Relaxed surfaces of Ba3Co10O17 (R-3m)

Miller indices refer to the conventional cell with roughly a = 5.7 Å, c = 35.9 Å. A slab's termination, or an adsorbate's site, needn't be the most stable one. Unless it was free, the lattice is the bulk crystal's, which may come from another functional.

A (0001) slab (3 Ba, 10 Co and 17 O atoms, net moment 2.6 μB), relaxed in r2SCAN with the first 14 atoms held:
30
Lattice="5.6705 0 0 -2.8353 4.9108 0 0 0 26.2219" pbc="T T F"
Co 0 0 11.415
Co 2.835 0 11.415
Co -1.418 2.455 11.415
Co 1.418 2.455 11.415
O 2.835 1.637 12.369
O 0 1.77 12.493
O -1.303 4.026 12.493
O 1.303 4.026 12.493
Co 0 3.274 13.735
Co 2.835 1.637 14.234
Ba 0 0 14.93
O -1.309 2.518 14.907
O 1.309 2.518 14.907
O 0 4.786 14.907
Ba 0 0 8.008
O 2.835 0.081 8.047
O 1.488 2.415 8.047
O 4.183 2.415 8.047
Co 0 3.274 8.558
Co 2.835 1.637 9.061
O 1.522 0.878 10.351
O 4.149 0.878 10.351
O 2.835 3.154 10.351
O 0 3.274 10.453
Co 0 3.274 16.366
Ba 2.835 1.637 17.418
O 0 1.679 17.537
O -1.381 4.071 17.537
O 1.381 4.071 17.537
Co 0 0 18.014

A (10-14) slab (9 Ba, 30 Co and 51 O atoms, net moment 13.1 μB), relaxed in r2SCAN with the first 33 atoms held:
90
Lattice="5.6705 0 0 0 13.5963 0 0 0 29.2456" pbc="T T F"
O 0 12.284 12.143
Co 2.835 5.116 12.204
Co 0 0.745 12.738
O 1.309 4.951 13.3
O 4.361 4.951 13.3
Co 0 6.342 13.398
O 1.303 7.792 13.459
O 4.368 7.792 13.459
O 0 2.365 13.715
Ba 2.835 2.365 13.715
Co 0 9.163 13.715
Co 2.835 9.163 13.715
O 1.303 10.534 13.972
O 4.368 10.534 13.972
Co 0 11.985 14.033
O 1.309 13.376 14.131
O 4.361 13.376 14.131
Co 0 3.985 14.693
Co 2.835 13.21 15.227
O 0 6.043 15.287
Ba 2.835 6.083 15.408
O 0 9.115 15.61
O 2.835 9.071 15.785
O 1.418 3.547 15.867
O 4.253 3.547 15.867
Co 1.418 10.346 15.867
Co 4.253 10.346 15.867
O 0 11.621 15.949
O 2.835 11.576 16.125
Ba 0 1.012 16.327
O 2.835 1.052 16.447
Co 0 7.481 16.508
Co 2.835 3.11 17.042
Co 0 4.142 8.352
O 1.45 5.608 8.692
O 4.22 5.608 8.692
O 1.433 3.003 8.873
O 4.237 3.003 8.873
Co 2.835 4.254 8.918
Co 2.835 6.833 9.243
O 2.835 0.442 9.273
Ba 0 0.48 9.293
Co 0 6.903 9.287
O 1.542 8.15 9.649
O 4.129 8.15 9.649
Co 2.835 9.704 9.898
O 1.53 10.973 9.933
O 4.141 10.973 9.933
Co 2.835 1.877 10.23
Co 0 10.845 10.841
O 2.835 3.779 10.984
Ba 0 3.666 11.308
O 2.835 6.727 11.333
O 1.383 1.283 11.516
O 4.287 1.283 11.516
O 0 6.686 11.453
Co 1.417 7.947 11.55
Co 4.253 7.947 11.55
O 2.835 9.192 11.694
O 0 9.203 11.815
Ba 2.835 12.452 11.856
O 1.484 7.315 17.592
O 4.186 7.315 17.592
Co 2.835 8.664 17.692
O 1.536 10.14 17.77
O 4.134 10.14 17.77
Ba 0 4.678 17.861
Co 0 11.541 18.016
Co 2.835 11.51 18.047
O 2.835 4.799 18.17
Co 2.835 0.746 18.349
O 1.552 12.905 18.265
O 4.119 12.905 18.265
O 1.508 2.148 18.495
O 4.162 2.148 18.495
Co 2.835 6.425 19.085
O 2.835 8.226 19.493
Co 0 1.843 19.608
Ba 0 8.692 19.686
O 2.835 11.486 19.95
O 0 11.447 20.012
Co 1.427 12.699 20.138
Co 4.244 12.699 20.138
O 2.835 0.386 20.245
O 1.479 5.843 20.441
O 4.192 5.843 20.441
O 0 0.258 20.49
Ba 2.835 3.337 20.54
O 0 3.3 20.821
Co 0 5.096 20.926

A (1 0 -1 10) slab (12 Ba, 40 Co and 68 O atoms, net moment 14.1 μB), relaxed in r2SCAN with the first 48 atoms held:
120
Lattice="5.6705 0 0 0 20.2471 0 0 0 27.8283" pbc="T T F"
O 2.835 2.979 11.726
Co 2.835 8.842 11.791
O 1.533 7.503 12.352
O 4.138 7.503 12.352
Co 0 10.459 12.351
Co 0 14.395 12.507
O 0 0.027 12.562
Ba 2.835 0.114 12.655
Co 0 6.153 12.703
Co 2.835 6.153 12.703
O 0 16.277 12.703
Ba 2.835 16.277 12.703
Ba 2.835 12.192 12.751
O 0 12.28 12.844
Co 0 18.159 12.899
Co 0 1.847 13.056
O 1.533 4.804 13.054
O 4.138 4.804 13.054
Co 2.835 3.464 13.615
O 2.835 9.327 13.68
O 0 9.362 13.858
O 1.526 2.164 14.118
O 4.145 2.164 14.118
Co 1.418 8.138 14.148
Co 4.253 8.138 14.148
O 1.418 18.262 14.148
O 4.253 18.262 14.148
O 1.309 14.113 14.178
O 4.361 14.113 14.178
O 2.835 6.915 14.438
O 0 6.95 14.616
Co 0 12.812 14.681
O 1.303 11.473 15.242
O 4.368 11.473 15.242
Co 2.835 14.43 15.241
Co 2.835 18.365 15.397
O 2.835 3.997 15.453
Ba 0 4.085 15.545
Ba 0 0 15.593
O 2.835 0 15.593
Co 0 10.124 15.593
Co 2.835 10.124 15.593
Ba 0 16.162 15.642
O 2.835 16.25 15.734
Co 2.835 1.882 15.789
Co 2.835 5.818 15.946
O 1.303 8.774 15.944
O 4.368 8.774 15.944
O 2.832 1.186 7.934
O 5.667 1.277 8.095
Co 1.409 0.097 8.459
Co 4.255 0.097 8.459
O 1.283 6.122 8.544
O 4.403 6.154 8.552
O 1.244 10.337 8.62
O 2.831 19.135 8.64
Co 2.832 2.725 8.883
O 5.666 19.153 8.897
Co 0.001 4.93 8.984
Co 2.839 6.456 9.287
O 1.247 3.527 9.446
O 4.418 3.53 9.44
O 2.903 12.481 9.622
Co 2.581 10.319 9.703
O 2.799 16.191 9.716
Co 5.667 2.086 9.809
Ba 0.019 8.138 9.823
Ba 5.616 12.29 9.761
Ba 5.651 16.459 9.831
O 2.828 8.303 9.979
Co 2.82 14.235 10.108
Co 2.822 18.033 10.093
O 1.245 0.723 10.199
O 4.417 0.725 10.198
Co 5.665 19.687 10.729
O 0.004 5.32 10.84
O 2.835 5.402 10.952
O 1.217 14.285 10.962
O 4.322 14.36 11.096
O 4.153 10.194 11.153
O 1.34 18.359 11.213
O 4.31 18.362 11.212
Co 1.435 4.131 11.259
Co 4.236 4.134 11.258
O 1.552 10.177 11.375
O 5.668 2.918 11.543
Co 0.022 7.444 16.526
O 0.002 13.299 16.566
O 2.833 13.328 16.735
O 4.393 6.104 16.932
Co 1.408 12.118 17.042
Co 4.266 12.123 17.037
O 1.476 1.885 17.211
O 1.331 6.101 17.15
O 1.54 18.057 17.247
O 4.137 18.054 17.22
O 4.09 1.987 17.333
O 0.001 10.87 17.343
O 2.841 10.951 17.467
Co 2.85 16.664 17.595
Co 5.667 18.622 18.109
Co 5.654 2.094 18.241
O 4.149 15.427 18.215
O 0.01 7.997 18.339
O 1.582 15.433 18.267
Ba 2.818 20.149 18.393
Ba 2.784 4.029 18.527
Ba 2.861 8.172 18.475
Co 2.85 14.106 18.452
Co 0.026 14.219 18.47
Co 5.411 6.004 18.62
O 5.638 0.073 18.73
O 0.104 3.834 18.731
O 1.529 12.8 18.828
O 4.159 12.8 18.823
Co 0.012 9.868 19.04
Co 2.846 11.398 19.315
O 4.061 5.961 19.69
O 1.585 10.168 19.75
O 4.113 10.185 19.752

A (10-17) slab (9 Ba, 30 Co and 51 O atoms, net moment 11.5 μB), relaxed in r2SCAN with the first 33 atoms held:
90
Lattice="5.6705 0 0 -2.8353 16.5314 0 0 0 26.1499" pbc="T T F"
O 2.835 9.167 11.132
Co 2.835 11.309 11.17
O 0 6.114 11.44
O 2.835 6.117 11.621
Co 1.418 4.862 11.693
Co 4.253 4.862 11.693
Ba 0 13.127 11.693
O 2.835 13.127 11.693
O 0 3.607 11.764
O 2.835 3.609 11.945
Co 2.835 14.946 12.215
O 0 0.556 12.253
Ba 2.835 0.626 12.359
O -1.526 10.739 12.767
O 1.526 10.739 12.767
Co 2.835 9.371 13.034
Co 0 2.262 13.057
O 1.533 7.954 13.353
O 4.138 7.954 13.353
Co 0 6.564 13.462
Co 2.835 6.564 13.462
O -1.418 14.829 13.462
O 1.418 14.829 13.462
O 1.533 5.173 13.572
O 4.138 5.173 13.572
Co 2.835 3.757 13.891
Co 0 10.865 13.868
O 1.526 2.388 14.158
O 4.145 2.388 14.158
Ba 2.835 12.501 14.566
O 0 12.571 14.672
Co 0 14.713 14.71
O 2.835 9.518 14.979
O 0.606 11.013 7.271
O 2.836 2.59 7.973
O 0.002 2.638 8.073
O 2.836 0.184 8.153
Co 1.413 1.414 8.207
Co 4.259 1.415 8.205
Ba 2.535 9.717 8.152
O 0 0.15 8.44
Co -0.024 11.815 8.668
O -0.021 13.705 8.838
Ba 2.792 13.847 8.88
O 1.296 7.427 9.298
O 4.373 7.383 9.306
O -1.647 11.394 9.477
Co -0.022 15.47 9.457
Co 2.84 3.453 9.631
Co 0.009 6.094 9.58
O 1.269 4.589 9.809
O 4.413 4.589 9.807
Co 0.003 3.149 9.896
O 1.259 11.327 9.977
O 1.28 1.739 10.052
O 4.389 1.747 10.051
Co 2.844 7.39 10.223
Co -0.006 0.358 10.341
O -1.516 15.496 10.592
O 1.49 15.503 10.592
Ba -0.019 9.089 11.088
Ba 2.821 16.492 15.024
Co 1.428 8.277 15.234
Co 4.239 8.275 15.237
O -0.005 9.521 15.155
O 2.834 6.994 15.315
O 0.001 7.049 15.446
O -0.027 16.466 15.386
Co 2.827 1.976 15.763
O 2.834 4.001 15.779
Ba -0.003 4.044 16.017
O 1.321 14.065 16.486
O -1.278 14.009 16.607
Co 0 12.609 16.697
Co 2.834 5.689 16.789
Co 0.002 9.962 16.99
O 1.328 11.295 17.013
O -1.313 8.62 17.121
O 1.314 8.618 17.112
Co 2.849 10.057 17.057
O -1.287 11.284 17.113
O 1.441 1.681 17.178
O 4.221 1.672 17.165
Co 0.002 7.136 17.338
Co 2.823 14.362 17.477
O 1.263 5.865 17.561
O 4.404 5.861 17.555
Co -0.005 1.069 17.927
Ba -0.004 15.99 17.955
O 2.825 15.872 18.5
